Relaxed structures: Sb(0001) on ThO2(110) (fluorite structure)

The metal film is strained to fit the substrate, and the learned potential PET-MAD placed it. DFT then relaxed the substrate's upper half and the film's two nearest planes, with the rest of the film rigid.

The substrate's slab alone (60 O and 30 Th atoms), relaxed in r2SCAN+rVV10:
90
Lattice="7.901 0 0 0 16.7606 0 0 0 31.2844" pbc="T T F"
O 1.975 1.316 5.5
O 5.926 1.316 5.5
O 1.975 4.272 5.5
O 5.926 4.272 5.5
O 1.975 6.902 5.5
O 5.926 6.902 5.5
O 1.975 9.859 5.5
O 5.926 9.859 5.5
O 1.975 12.489 5.5
O 5.926 12.489 5.5
O 1.975 15.446 5.5
O 5.926 15.446 5.5
Th 0.001 0.001 5.588
Th 3.951 0.001 5.588
Th 0.001 5.588 5.588
Th 3.951 5.588 5.588
Th 0.001 11.174 5.588
Th 3.951 11.174 5.588
Th 1.976 2.794 7.338
Th 5.926 2.794 7.338
Th 1.976 8.381 7.338
Th 5.926 8.381 7.338
Th 1.976 13.968 7.338
Th 5.926 13.968 7.338
O 0 1.381 7.403
O 3.951 1.381 7.403
O 0 4.206 7.403
O 3.951 4.206 7.403
O 0 6.968 7.403
O 3.951 6.968 7.403
O 0 9.793 7.403
O 3.951 9.793 7.403
O 0 12.555 7.403
O 3.951 12.555 7.403
O 0 15.38 7.403
O 3.951 15.38 7.403
Th 0 0 9.384
Th 3.951 0 9.384
O 1.975 1.397 9.384
O 5.926 1.397 9.384
O 1.975 4.19 9.384
O 5.926 4.19 9.384
Th 0 5.587 9.384
Th 3.951 5.587 9.384
O 1.975 6.984 9.384
O 5.926 6.984 9.384
O 1.975 9.777 9.384
O 5.926 9.777 9.384
Th 0 11.174 9.384
Th 3.951 11.174 9.384
O 1.975 12.571 9.384
O 5.926 12.571 9.384
O 1.975 15.364 9.384
O 5.926 15.364 9.384
O 0.001 1.381 11.366
O 3.951 1.381 11.366
Th 1.976 2.794 11.431
Th 5.926 2.794 11.431
O 0 4.206 11.367
O 3.951 4.206 11.367
O 0.001 6.968 11.366
O 3.951 6.968 11.366
Th 1.976 8.381 11.431
Th 5.926 8.381 11.431
O 0 9.793 11.367
O 3.951 9.793 11.367
O 0.001 12.555 11.366
O 3.951 12.555 11.366
Th 1.976 13.968 11.431
Th 5.926 13.968 11.431
O 0 15.379 11.367
O 3.951 15.379 11.367
Th 0.001 0.001 13.182
Th 3.952 0.001 13.182
Th 0.001 5.588 13.182
Th 3.952 5.588 13.182
Th 0.001 11.175 13.182
Th 3.952 11.175 13.182
O 1.975 1.317 13.27
O 5.926 1.317 13.27
O 1.975 4.273 13.27
O 5.926 4.273 13.27
O 1.975 6.904 13.27
O 5.926 6.904 13.27
O 1.975 9.86 13.27
O 5.926 9.86 13.27
O 1.975 12.491 13.27
O 5.926 12.491 13.27
O 1.975 15.447 13.27
O 5.926 15.447 13.27

The strained film alone (48 Sb atoms), relaxed in r2SCAN+rVV10:
48
Lattice="7.901 0 0 0 16.7606 0 0 0 31.2844" pbc="T T F"
Sb 3.959 0.695 15.468
Sb 0.008 2.79 15.468
Sb 3.959 4.885 15.468
Sb 0.008 6.98 15.468
Sb 3.959 9.075 15.468
Sb 0.008 11.17 15.468
Sb 3.959 13.265 15.468
Sb 0.008 15.36 15.468
Sb 1.349 0.695 16.955
Sb 5.299 2.79 16.955
Sb 1.349 4.885 16.955
Sb 5.299 6.98 16.955
Sb 1.349 9.075 16.955
Sb 5.299 11.17 16.955
Sb 1.349 13.265 16.955
Sb 5.299 15.36 16.955
Sb 6.82 0.695 19.251
Sb 2.869 2.79 19.251
Sb 6.82 4.885 19.251
Sb 2.869 6.98 19.251
Sb 6.82 9.075 19.251
Sb 2.869 11.17 19.251
Sb 6.82 13.265 19.251
Sb 2.869 15.361 19.251
Sb 4.186 0.695 20.762
Sb 0.236 2.79 20.762
Sb 4.186 4.885 20.762
Sb 0.236 6.98 20.762
Sb 4.186 9.075 20.762
Sb 0.236 11.17 20.762
Sb 4.186 13.265 20.762
Sb 0.236 15.361 20.762
Sb 1.553 0.695 23.033
Sb 5.503 2.79 23.033
Sb 1.553 4.885 23.033
Sb 5.503 6.98 23.033
Sb 1.553 9.075 23.033
Sb 5.503 11.17 23.033
Sb 1.553 13.265 23.033
Sb 5.503 15.361 23.033
Sb 6.82 0.695 24.543
Sb 2.869 2.79 24.543
Sb 6.82 4.885 24.543
Sb 2.869 6.98 24.543
Sb 6.82 9.075 24.543
Sb 2.869 11.17 24.543
Sb 6.82 13.265 24.543
Sb 2.869 15.361 24.543
